Relaxed structures from a DFT study of an O vacancy near the interface of Al2O3 on Al0.25Ga0.75N(0001)

They can include metastable forms and reference structures, such as a clean host or a free molecule. Learned potentials proposed many of the starting structures, and made any amorphous part.

A periodic cell (Al71Ga56H4N75O78, charge +1, net moment 1 μB), relaxed in HSE06:
284
Lattice="11.4785 0 0 -0.4415 11.47 0 -0.3357 -0.4538 23.5157" pbc="T T T"
N 3.502 0.911 0.01
N 2.545 3.982 0.134
N 7.858 5.482 0.087
N 4.711 6.298 0.09
N 0.801 10.094 0.064
N 0.368 1.679 0.222
N 8.743 2.394 0.199
N 5.614 3.173 0.194
N 10.969 4.785 0.156
N 6.933 8.598 0.201
N 6.541 0.169 0.344
N 1.741 7.081 0.277
N 10.044 7.843 0.341
N 3.954 9.361 0.253
N 9.115 10.92 0.341
Ga 6.514 6.757 0.743
Al 5.175 1.436 0.796
Ga 2.188 2.177 0.758
Ga 10.498 2.997 0.791
Ga 7.407 3.729 0.779
Ga 4.323 4.525 0.776
Ga 1.244 5.258 0.822
Ga 9.58 6.005 0.831
Al 3.51 7.574 0.8
Ga 2.567 10.634 0.759
Ga 10.956 11.336 0.82
Al 8.291 0.712 0.914
Ga 0.364 8.35 0.854
Ga 8.67 9.088 0.918
Al 5.675 9.835 0.874
N 5.171 1.387 2.711
N 2.16 2.169 2.721
N 10.525 2.968 2.733
N 7.413 3.727 2.739
N 4.319 4.503 2.731
N 6.521 6.795 2.718
N 3.409 7.562 2.705
N 2.553 10.675 2.719
N 8.245 0.681 2.785
N 1.249 5.303 2.767
N 9.618 6.014 2.779
N 0.401 8.308 2.793
N 8.73 9.089 2.83
N 5.664 9.892 2.757
N 10.951 11.37 2.76
Ga 5.637 3.2 3.331
Ga 3.869 9.364 3.338
Al 6.508 0.176 3.361
Al 3.442 0.926 3.361
Ga 0.372 1.693 3.372
Ga 8.748 2.469 3.384
Ga 2.558 3.979 3.356
Ga 10.958 4.749 3.392
Ga 7.833 5.518 3.37
Ga 4.756 6.296 3.353
Al 1.696 7.049 3.367
Ga 10.078 7.808 3.389
Ga 6.954 8.572 3.402
Ga 0.814 10.115 3.4
Ga 9.169 10.886 3.406
N 6.525 0.177 5.256
N 3.407 0.896 5.27
N 0.319 1.72 5.324
N 8.789 2.475 5.334
N 5.645 3.216 5.286
N 2.55 3.976 5.304
N 10.934 4.708 5.348
N 7.814 5.55 5.32
N 4.797 6.319 5.31
N 1.674 7.038 5.269
N 10.043 7.84 5.338
N 3.841 9.387 5.293
N 0.831 10.127 5.345
N 6.991 8.562 5.354
N 9.179 10.839 5.355
Ga 8.29 0.677 5.932
Ga 5.179 1.43 5.905
Ga 7.417 3.736 5.915
Ga 4.323 4.511 5.892
Ga 1.231 5.258 5.947
Ga 9.611 6.029 5.919
Al 6.531 6.81 5.909
Ga 3.433 7.586 5.914
Ga 0.357 8.328 5.933
Al 8.738 9.085 5.928
Ga 5.633 9.865 5.913
Al 2.556 10.629 5.927
Ga -0.082 -0.084 5.966
Ga 2.102 2.193 5.952
Al 10.513 2.958 5.951
N 4.273 4.499 7.833
N 6.532 6.812 7.795
N 8.755 9.101 7.824
N 2.573 10.607 7.828
N -0.05 -0.052 7.923
N 8.288 0.705 7.888
N 5.164 1.446 7.857
N 2.064 2.229 7.929
N 10.507 2.906 7.859
N 7.439 3.703 7.867
N 1.258 5.23 7.924
N 9.625 6.016 7.859
N 3.435 7.626 7.869
N 0.357 8.318 7.883
N 5.586 9.876 7.863
Al 8.753 2.452 8.445
Ga 5.629 3.238 8.43
Ga 7.843 5.529 8.445
Ga 4.759 6.302 8.408
Ga 6.964 8.62 8.43
Ga 6.503 0.191 8.496
Ga 3.401 0.92 8.506
Al 0.336 1.689 8.537
Al 2.575 3.973 8.474
Ga 10.915 4.721 8.489
Ga 1.684 7.054 8.503
Ga 10.065 7.8 8.489
Al 3.859 9.379 8.471
Ga 0.817 10.096 8.533
Ga 9.2 10.887 8.491
N 8.779 2.477 10.326
N 4.767 6.282 10.33
N 5.604 3.273 10.37
N 2.649 3.983 10.389
N 7.812 5.546 10.391
N 10.07 7.772 10.437
N 6.942 8.699 10.367
N 3.854 9.415 10.374
N 9.217 10.888 10.441
N 6.462 0.204 10.463
N 3.372 0.891 10.481
N 0.308 1.683 10.492
N 10.88 4.702 10.462
N 1.695 7.027 10.482
N 0.859 10.048 10.503
Ga 7.409 3.728 10.88
Ga 1.232 5.201 10.885
Ga 6.504 6.867 10.935
Ga 8.285 0.696 11.031
Ga 5.128 1.515 11.013
Ga 2.091 2.229 11.048
Al 10.459 2.936 11.015
Al 4.38 4.564 10.969
Ga 3.495 7.596 10.97
Ga 8.75 9.111 10.98
Al 5.598 9.904 10.98
Ga 9.544 6.02 11.117
Ga 0.346 8.26 11.132
Al 2.557 10.606 11.116
Ga -0.058 -0.183 11.167
H 8.322 0.752 12.57
O 7.346 3.406 12.718
O 4.715 4.753 12.742
O 1.132 4.98 12.724
O 6.58 7.33 12.709
O 5.335 9.88 12.725
O 4.743 2.027 12.84
O 10.408 2.975 12.848
O 3.857 7.469 12.782
O 9.056 8.96 12.809
O 9.008 6.136 12.948
O 2.597 10.807 12.931
O 1.889 2.42 12.986
O 0.242 7.879 13.043
O -0.245 10.715 12.978
Al 8.129 7.651 13.524
Al 5.693 3.393 13.579
Al 0.525 3.52 13.628
Al 8.754 2.839 13.701
Al 5.311 8.265 13.688
Al 3.98 6.022 13.796
Al 0.842 6.375 13.776
Al 4.181 10.693 13.823
Al 10.57 9.187 13.913
Al 3.341 2.168 13.981
Al 1.125 11.162 14.181
O 8.67 1.269 14.573
O -0.376 5.421 14.626
Al 9.34 5.723 14.676
O 2.403 6.151 14.661
O 6.952 8.549 14.741
O 5.525 0.396 14.798
O 4.164 3.53 14.866
O 5.104 6.745 14.91
O 4.257 9.287 14.885
O 3.063 0.747 15.044
O 0.375 0.811 15.003
O 6.724 2.9 15.005
O 9.065 3.963 15.013
O 9.608 7.598 14.956
O 0.734 9.674 15.134
O 9.457 10.166 15.102
Al 10.118 0.415 15.204
Al 7.04 1.083 15.391
O 0.782 3.357 15.382
O 7.563 5.884 15.409
Al 7.979 9.533 15.822
Al 7.531 4.173 16.014
Al 6.5 7.217 15.994
Al 4.519 0.761 16.322
Al -0.159 4.746 16.32
Al 2.351 6.344 16.43
O 7.251 11.008 16.376
Al 0.42 1.925 16.457
Al 4.379 3.917 16.6
Al 4.024 9.016 16.582
O 10.219 1.273 16.725
O 2.492 8.098 16.723
Al 9.644 7.498 16.811
Al 0.974 9.112 16.772
O 9.703 5.707 16.906
O 0.753 6.077 16.909
O 6.164 1.359 17.001
O 7.987 8.154 16.955
O 6.008 4.444 17.094
O 3.868 2.308 17.183
O 5.295 7.899 17.232
O 3.319 5.16 17.331
O 10.799 8.752 17.315
O 3.939 10.685 17.28
O -0.307 3.395 17.53
O 8.315 3.62 17.645
Al 7.148 0.272 17.9
O 1.378 1.219 17.865
Al 9.575 2.365 17.934
O 1.547 9.797 18.357
Al 2.803 2.05 18.497
Al 9.197 5.457 18.647
O 8.448 1.111 18.654
Al 6.754 3.908 18.66
O 9.749 7.199 18.979
Al 5.041 7.557 18.978
Al 10.224 9.151 19.011
Al 1.448 -0.162 19.133
O 2.072 3.545 19.119
O 5.871 10.728 19.072
O 3.739 8.78 19.22
O 8.633 10.024 19.197
Al 4.047 10.605 19.191
O -0.688 10.891 19.201
Al 0.214 3.393 19.346
Al 2.876 5.255 19.256
O 3.27 0.564 19.406
O 1.649 6.596 19.368
O 10.534 2.05 19.455
O 10.704 4.901 19.487
Al 1.964 8.386 19.537
Al 9.798 0.371 19.572
O 7.714 5.104 19.591
O 4.447 6.046 19.582
Al 7.061 9.615 19.733
Al -0.139 6.623 19.78
O 6.493 8.011 19.797
O 0.138 8.473 20.004
O 1.57 -0.317 21.031
O 3.958 10.593 21.14
O 0.551 3.496 21.21
O 2.946 4.99 21.155
O 9.279 0.521 21.303
O 6.721 1.988 21.291
O 2.075 8.624 21.347
O 3.581 2.27 21.407
Al 3.193 0.427 21.546
O 8.959 3.741 21.508
O 5.783 4.588 21.476
Al 7.577 5.018 21.542
O 10.807 6.271 21.501
O 7.204 9.692 21.5
Al 4.458 5.832 21.576
O 7.989 6.825 21.622
O 4.837 7.634 21.625
O 9.985 9.181 21.621
Al 0.476 9.523 21.642
Al 8.354 2.027 21.831
Al 5.334 2.846 21.827
Al 2.258 3.522 21.782
Al 10.61 4.445 21.785
Al 6.616 8.003 21.775
Al 3.689 8.977 21.906
Al 9.6 7.446 22.035
Al 8.725 10.384 22.041
H 0.027 1.207 22.719
H 6.236 -0.292 22.836
H 1.369 6.633 22.775

A periodic cell (Al71Ga56H4N75O78), relaxed in HSE06:
284
Lattice="11.4785 0 0 -0.4415 11.47 0 -0.3357 -0.4538 23.5157" pbc="T T T"
N 3.501 0.901 0.013
N 5.598 3.183 0.12
N 2.542 4 0.114
N 10.96 4.796 0.136
N 7.857 5.498 0.091
N 0.805 10.095 0.065
N 0.366 1.686 0.213
N 8.741 2.402 0.181
N 4.706 6.3 0.199
N 6.925 8.597 0.194
N 6.541 0.17 0.335
N 1.739 7.087 0.284
N 10.046 7.848 0.331
N 3.951 9.345 0.252
N 9.12 10.924 0.335
Ga 2.19 2.185 0.731
Ga 7.384 3.731 0.733
Al 5.177 1.45 0.761
Ga 10.491 3.008 0.772
Ga 4.318 4.487 0.786
Ga 1.235 5.259 0.807
Ga 9.579 6.008 0.822
Ga 6.539 6.765 0.777
Al 3.491 7.586 0.845
Ga 2.569 10.635 0.756
Ga 10.961 11.342 0.812
Al 8.291 0.72 0.896
Ga 0.359 8.357 0.856
Ga 8.67 9.095 0.904
Al 5.669 9.839 0.866
N 5.171 1.395 2.692
N 2.157 2.174 2.706
N 10.521 2.973 2.722
N 7.405 3.729 2.716
N 4.316 4.497 2.739
N 6.522 6.801 2.738
N 3.4 7.568 2.734
N 2.552 10.676 2.72
N 8.244 0.685 2.772
N 1.245 5.306 2.761
N 9.617 6.018 2.776
N 0.395 8.312 2.797
N 8.726 9.093 2.821
N 5.661 9.895 2.753
N 10.95 11.374 2.756
Al 6.505 0.183 3.348
Al 3.441 0.934 3.346
Ga 5.639 3.199 3.33
Ga 3.868 9.373 3.348
Ga 0.37 1.699 3.361
Ga 8.742 2.476 3.369
Ga 2.55 3.98 3.353
Ga 10.955 4.752 3.388
Ga 7.834 5.512 3.367
Ga 4.754 6.293 3.357
Al 1.685 7.049 3.375
Ga 10.072 7.811 3.388
Ga 6.953 8.581 3.406
Ga 0.811 10.12 3.399
Ga 9.166 10.891 3.398
N 6.523 0.181 5.247
N 3.404 0.9 5.26
N 0.315 1.724 5.318
N 8.786 2.478 5.324
N 5.645 3.217 5.286
N 2.545 3.979 5.303
N 10.93 4.709 5.346
N 7.812 5.548 5.319
N 4.795 6.319 5.313
N 1.666 7.038 5.274
N 10.037 7.842 5.337
N 3.84 9.391 5.299
N 0.827 10.13 5.345
N 9.175 10.841 5.35
N 6.989 8.565 5.357
Ga 8.288 0.681 5.929
Ga 5.176 1.431 5.903
Ga 7.416 3.737 5.92
Ga 4.321 4.51 5.893
Ga 9.607 6.03 5.924
Al 6.531 6.81 5.912
Ga 3.43 7.585 5.915
Ga 0.35 8.33 5.936
Al 8.736 9.088 5.932
Ga 5.633 9.87 5.914
Al 2.552 10.634 5.926
Ga 11.391 -0.079 5.965
Ga 2.098 2.195 5.95
Al 10.507 2.96 5.951
Ga 1.225 5.257 5.953
N 4.27 4.498 7.833
N 6.533 6.81 7.799
N 8.753 9.101 7.828
N 2.568 10.61 7.826
N -0.057 -0.048 7.921
N 8.285 0.707 7.886
N 5.16 1.448 7.853
N 2.059 2.23 7.926
N 10.501 2.907 7.861
N 7.438 3.703 7.871
N 1.253 5.229 7.928
N 9.62 6.015 7.864
N 3.433 7.624 7.867
N 0.35 8.318 7.884
N 5.586 9.878 7.86
Ga 5.627 3.238 8.439
Ga 4.758 6.301 8.414
Ga 6.962 8.621 8.438
Ga 6.5 0.194 8.501
Ga 3.397 0.924 8.51
Al 0.331 1.691 8.546
Al 8.75 2.452 8.458
Al 2.573 3.973 8.48
Ga 10.909 4.721 8.503
Ga 7.842 5.527 8.465
Ga 1.68 7.056 8.506
Ga 10.059 7.797 8.502
Al 3.857 9.38 8.466
Ga 0.809 10.097 8.533
Ga 9.195 10.888 8.5
N 8.775 2.473 10.34
N 4.767 6.28 10.334
N 5.603 3.273 10.374
N 2.651 3.982 10.391
N 7.81 5.542 10.411
N 10.062 7.765 10.448
N 6.937 8.701 10.371
N 3.853 9.413 10.36
N 9.213 10.885 10.446
N 6.458 0.207 10.46
N 3.367 0.893 10.479
N 0.303 1.683 10.497
N 10.875 4.701 10.472
N 1.693 7.031 10.478
N 0.847 10.046 10.496
Ga 7.404 3.721 10.911
Ga 1.233 5.203 10.887
Ga 5.124 1.516 11.025
Al 10.455 2.935 11.039
Al 4.382 4.563 10.987
Ga 6.502 6.869 10.955
Ga 3.494 7.598 10.97
Ga 8.745 9.108 11
Al 5.591 9.909 10.985
Ga 8.279 0.691 11.052
Ga 2.085 2.232 11.067
Ga 0.339 8.258 11.142
Al 2.551 10.599 11.099
Ga -0.062 -0.185 11.182
Ga 9.539 6.016 11.161
H 8.307 0.715 12.589
O 7.336 3.381 12.741
O 1.151 4.992 12.716
O 6.593 7.348 12.72
O 5.32 9.905 12.723
O 4.741 2.025 12.843
O 4.729 4.76 12.753
O 3.871 7.478 12.773
O 9.062 8.953 12.82
O 10.401 2.981 12.864
O 2.577 10.767 12.892
O 1.881 2.434 12.993
O 9.009 6.121 12.991
O 0.237 7.874 13.041
O -0.252 10.716 12.987
Al 5.693 3.387 13.628
Al 8.146 7.643 13.556
Al 8.747 2.855 13.749
Al 0.507 3.564 13.656
Al 5.317 8.295 13.692
Al 3.992 6.039 13.799
Al 0.839 6.375 13.78
Al 4.148 10.733 13.824
Al 10.566 9.175 13.947
Al 3.333 2.163 13.985
Al 1.134 11.135 14.177
O 8.696 1.271 14.6
O -0.364 5.367 14.597
O 2.408 6.165 14.649
O 6.963 8.565 14.75
O 5.562 0.39 14.794
Al 9.339 5.715 14.767
O 4.176 3.515 14.859
O 5.104 6.785 14.909
O 4.237 9.308 14.863
O 3.116 0.656 14.958
O 9.051 3.96 15.047
O 9.614 7.606 14.98
O 0.433 0.789 15.054
O 6.733 2.906 15.061
O 0.741 9.64 15.124
O 9.469 10.185 15.113
Al 10.159 0.432 15.24
Al 7.057 1.083 15.418
O 0.818 3.349 15.392
O 7.547 5.871 15.464
Al 7.998 9.541 15.841
Al 6.511 7.226 15.998
Al 7.521 4.159 16.156
Al 4.534 0.727 16.317
Al -0.143 4.743 16.328
Al 2.347 6.339 16.42
O 7.272 11.016 16.407
Al 0.497 1.93 16.517
Al 4.38 3.853 16.621
Al 4.027 9.017 16.551
O 2.51 8.091 16.725
O 10.281 1.284 16.761
O 9.731 5.697 16.834
Al 0.981 9.094 16.772
O 0.73 6.136 16.868
Al 9.647 7.475 16.896
O 6.146 1.342 17.01
O 7.987 8.163 16.969
O 3.789 2.228 17.069
O 5.963 4.486 17.158
O 5.316 7.948 17.217
O 3.265 5.107 17.282
O 10.8 8.777 17.307
O 3.945 10.657 17.287
O -0.218 3.402 17.549
O 8.483 3.705 17.661
Al 7.149 0.3 17.923
O 1.468 1.265 17.946
Al 9.594 2.381 17.949
O 1.562 9.78 18.363
Al 2.983 2.117 18.604
Al 9.05 5.25 18.567
O 8.476 1.104 18.653
O 9.727 7.142 18.88
Al 5.076 7.588 18.942
Al 5.859 4.448 19.032
Al 10.249 9.165 18.994
Al 1.49 -0.143 19.119
O 5.881 10.729 19.085
O 2.063 3.548 19.194
Al 2.97 5.174 19.222
O 8.663 10.021 19.228
Al 4.06 10.577 19.198
O -0.655 10.894 19.197
Al 0.228 3.387 19.349
O 4.654 5.944 19.34
O 3.742 8.738 19.257
O 3.332 0.53 19.446
O 1.689 6.534 19.355
O 10.552 2.049 19.472
O 10.618 4.851 19.491
Al 1.952 8.336 19.527
Al 9.829 0.378 19.566
O 7.513 5.125 19.588
Al -0.179 6.567 19.696
Al 7.082 9.637 19.745
O 6.487 8.042 19.82
O 0.126 8.418 19.967
O 1.58 -0.343 21.029
O 0.546 3.536 21.222
O 3.039 5.03 21.158
O 3.969 10.548 21.168
O 9.294 0.527 21.3
O 6.714 1.966 21.296
O 2.053 8.586 21.346
O 3.502 2.237 21.428
Al 3.193 0.401 21.534
O 8.935 3.761 21.491
O 5.784 4.657 21.517
Al 7.582 5.045 21.5
O 10.808 6.277 21.463
O 7.219 9.692 21.515
O 8.008 6.844 21.616
O 4.82 7.572 21.613
O 10.014 9.189 21.623
Al 0.476 9.51 21.629
Al 5.289 2.851 21.66
Al 2.259 3.55 21.738
Al 10.59 4.464 21.745
Al 8.346 2.035 21.802
Al 4.458 5.82 21.827
Al 6.619 7.999 21.76
Al 3.671 8.938 21.897
Al 9.622 7.452 22.019
Al 8.744 10.392 22.031
H 0.02 1.212 22.709
H 6.237 -0.294 22.827
H 1.373 6.655 22.781

A periodic cell (Al71Ga56H4N75O78), relaxed in HSE06:
284
Lattice="11.4785 0 0 -0.4415 11.47 0 -0.3357 -0.4538 23.5157" pbc="T T T"
N 0.813 10.104 0.048
N 2.559 3.998 0.087
N 10.966 4.792 0.098
N 7.855 5.491 0.077
N 0.375 1.686 0.201
N 8.744 2.399 0.175
N 5.611 3.179 0.157
N 4.721 6.295 0.202
N 6.933 8.593 0.189
N 3.958 9.341 0.244
N 6.549 0.166 0.333
N 1.748 7.088 0.272
N 10.053 7.847 0.319
N 9.126 10.922 0.329
Ga 2.199 2.187 0.713
Ga 2.577 10.639 0.738
Al 5.185 1.438 0.774
Ga 10.501 3.01 0.755
Ga 7.406 3.73 0.751
Ga 4.315 4.49 0.797
Ga 1.237 5.255 0.781
Ga 9.592 6.003 0.798
Ga 6.55 6.765 0.78
Al 3.497 7.585 0.84
Ga 0.368 8.361 0.838
Ga 10.968 11.344 0.803
Al 8.3 0.716 0.893
Ga 8.679 9.092 0.897
Al 5.677 9.834 0.862
N 5.177 1.391 2.696
N 2.164 2.174 2.693
N 10.527 2.973 2.709
N 7.413 3.729 2.722
N 4.32 4.496 2.742
N 1.25 5.303 2.742
N 6.53 6.799 2.738
N 3.406 7.566 2.729
N 5.667 9.892 2.748
N 2.559 10.677 2.706
N 10.956 11.374 2.748
N 8.25 0.683 2.769
N 9.622 6.016 2.758
N 0.402 8.312 2.783
N 8.732 9.091 2.814
Al 6.512 0.179 3.349
Al 3.444 0.932 3.343
Ga 5.645 3.197 3.333
Ga 2.551 3.979 3.348
Ga 3.872 9.372 3.342
Ga 0.376 1.7 3.352
Ga 8.752 2.472 3.368
Ga 10.96 4.751 3.377
Ga 7.845 5.514 3.368
Ga 4.759 6.293 3.358
Al 1.689 7.047 3.365
Ga 10.079 7.808 3.377
Ga 6.96 8.58 3.405
Ga 0.818 10.119 3.39
Ga 9.173 10.888 3.394
N 6.527 0.179 5.247
N 3.407 0.899 5.256
N 0.319 1.723 5.31
N 8.79 2.476 5.322
N 5.648 3.216 5.286
N 2.547 3.978 5.298
N 10.933 4.709 5.337
N 7.817 5.548 5.318
N 4.799 6.318 5.313
N 1.67 7.036 5.266
N 10.042 7.839 5.329
N 3.843 9.39 5.294
N 0.832 10.129 5.336
N 9.179 10.839 5.346
N 6.993 8.563 5.356
Ga 8.292 0.679 5.929
Ga 5.179 1.43 5.903
Ga 2.1 2.194 5.948
Al 10.512 2.96 5.948
Ga 7.42 3.736 5.92
Ga 4.322 4.509 5.893
Ga 1.227 5.257 5.949
Ga 9.612 6.029 5.922
Al 6.535 6.809 5.913
Ga 3.431 7.585 5.914
Ga 0.353 8.329 5.932
Al 8.74 9.085 5.929
Ga 5.635 9.868 5.915
Al 2.555 10.633 5.924
Ga -0.083 -0.08 5.96
N 4.27 4.498 7.832
N 6.535 6.809 7.8
N 8.756 9.098 7.824
N 2.57 10.609 7.823
N -0.053 -0.05 7.916
N 8.287 0.706 7.885
N 5.161 1.448 7.853
N 2.06 2.23 7.923
N 10.502 2.907 7.857
N 7.438 3.703 7.87
N 1.253 5.229 7.924
N 9.622 6.014 7.862
N 3.434 7.625 7.867
N 0.352 8.317 7.88
N 5.587 9.877 7.861
Ga 5.627 3.238 8.441
Ga 4.759 6.3 8.416
Ga 6.964 8.62 8.439
Ga 6.501 0.194 8.503
Ga 3.397 0.923 8.511
Al 0.332 1.69 8.543
Al 8.75 2.451 8.458
Al 2.573 3.973 8.48
Ga 10.91 4.72 8.505
Ga 7.844 5.525 8.467
Ga 1.681 7.055 8.508
Ga 10.062 7.795 8.504
Al 3.858 9.38 8.47
Ga 0.813 10.095 8.534
Ga 9.198 10.885 8.496
N 8.771 2.474 10.339
N 4.767 6.279 10.336
N 5.598 3.274 10.376
N 2.648 3.983 10.39
N 7.81 5.539 10.414
N 6.937 8.7 10.372
N 3.853 9.416 10.367
N 9.215 10.881 10.44
N 6.456 0.208 10.463
N 3.365 0.894 10.479
N 0.299 1.682 10.492
N 10.873 4.7 10.473
N 1.692 7.03 10.48
N 10.063 7.762 10.45
N 0.853 10.045 10.496
Ga 7.399 3.719 10.916
Ga 1.23 5.202 10.893
Ga 8.281 0.688 11.048
Ga 5.119 1.518 11.032
Al 10.451 2.933 11.039
Al 4.377 4.563 10.992
Ga 6.503 6.868 10.958
Ga 3.494 7.599 10.972
Ga 8.747 9.107 11.001
Al 5.593 9.91 10.989
Ga 2.081 2.232 11.065
Ga 0.34 8.259 11.148
Al 2.552 10.605 11.113
Ga -0.061 -0.187 11.177
Ga 9.538 6.013 11.171
H 8.324 0.702 12.584
O 7.316 3.372 12.746
O 1.143 4.989 12.721
O 6.599 7.346 12.722
O 5.33 9.906 12.73
O 4.722 2.027 12.848
O 4.713 4.759 12.762
O 3.873 7.481 12.774
O 9.064 8.952 12.82
O 10.386 2.98 12.862
O 2.588 10.796 12.911
O 1.868 2.431 12.982
O 9.005 6.113 13.002
O 0.234 7.873 13.048
O -0.242 10.702 12.972
Al 5.672 3.384 13.636
Al 8.154 7.641 13.56
Al 8.733 2.851 13.745
Al 0.496 3.553 13.66
Al 5.324 8.288 13.695
Al 3.98 6.044 13.803
Al 0.824 6.369 13.786
Al 4.158 10.723 13.834
Al 10.568 9.188 13.947
Al 3.308 2.16 13.991
Al 1.113 11.165 14.189
O 8.643 1.267 14.585
O -0.376 5.36 14.601
O 2.397 6.177 14.653
O 5.501 0.408 14.825
Al 9.328 5.705 14.791
O 6.964 8.556 14.754
O 4.138 3.51 14.869
O 5.101 6.778 14.91
O 4.242 9.298 14.868
O 3.053 0.704 15.012
O 0.378 0.816 14.998
O 9.021 3.951 15.047
O 9.6 7.603 14.99
O 6.688 2.911 15.079
O 0.731 9.666 15.134
O 9.462 10.192 15.107
Al 10.12 0.45 15.226
Al 7.014 1.085 15.428
O 0.821 3.349 15.39
O 7.528 5.857 15.501
Al 8.002 9.535 15.841
Al 6.508 7.228 16.004
Al 7.5 4.145 16.171
Al -0.13 4.73 16.327
Al 4.469 0.761 16.372
Al 2.331 6.36 16.423
O 7.256 11.007 16.393
Al 0.51 1.903 16.515
Al 4.333 3.855 16.616
Al 4.022 9.022 16.557
O 10.244 1.313 16.728
O 2.495 8.11 16.733
O 9.732 5.684 16.825
Al 0.979 9.14 16.786
O 0.721 6.132 16.878
Al 9.647 7.467 16.912
O 6.135 1.33 17.037
O 7.985 8.164 16.978
O 3.804 2.261 17.198
O 5.931 4.45 17.191
O 5.306 7.94 17.219
O 3.255 5.134 17.293
O 10.801 8.778 17.32
O 3.937 10.654 17.297
O -0.207 3.405 17.555
O 8.478 3.701 17.67
Al 7.161 0.282 17.918
O 1.377 1.208 17.882
Al 9.601 2.382 17.95
O 1.571 9.813 18.382
Al 9.069 5.23 18.57
O 8.479 1.096 18.656
O 9.724 7.094 18.874
Al 5.075 7.579 18.943
Al 3.59 2.376 18.973
Al 5.844 4.468 19.032
Al 10.273 9.198 19
Al 1.504 -0.056 19.069
O 5.895 10.706 19.078
Al 2.938 5.22 19.222
O 8.673 10.014 19.209
Al 4.074 10.575 19.195
Al 0.303 3.317 19.318
O 2.163 3.536 19.27
O 4.659 5.922 19.335
O 1.686 6.555 19.347
O 3.746 8.727 19.261
O -0.637 10.895 19.264
O 3.437 0.591 19.473
O 10.548 2.048 19.476
O 10.647 4.814 19.517
Al 1.946 8.362 19.52
Al 9.839 0.382 19.568
O 7.496 5.092 19.59
Al -0.178 6.557 19.686
Al 7.098 9.613 19.727
O 6.494 8.019 19.813
O 0.122 8.411 19.959
O 1.622 -0.314 21.009
O 0.559 3.493 21.213
O 3.027 5.078 21.169
O 4 10.531 21.171
O 9.285 0.523 21.3
O 6.712 1.979 21.285
O 2.054 8.601 21.338
O 3.561 2.274 21.381
Al 3.23 0.393 21.502
O 8.93 3.752 21.479
O 5.765 4.621 21.478
Al 7.583 5.03 21.497
O 10.818 6.276 21.454
O 7.231 9.677 21.5
O 8.014 6.829 21.609
O 4.83 7.559 21.608
O 10.019 9.19 21.616
Al 0.485 9.542 21.604
Al 2.264 3.572 21.701
Al 10.599 4.45 21.676
Al 8.35 2.031 21.794
Al 5.318 2.841 21.762
Al 4.462 5.817 21.838
Al 6.629 7.99 21.754
Al 3.677 8.928 21.888
Al 9.632 7.45 22.005
Al 8.747 10.387 22.025
H 0.032 1.214 22.697
H 6.236 -0.303 22.825
H 1.385 6.66 22.769
N 3.185 0.458 23.507
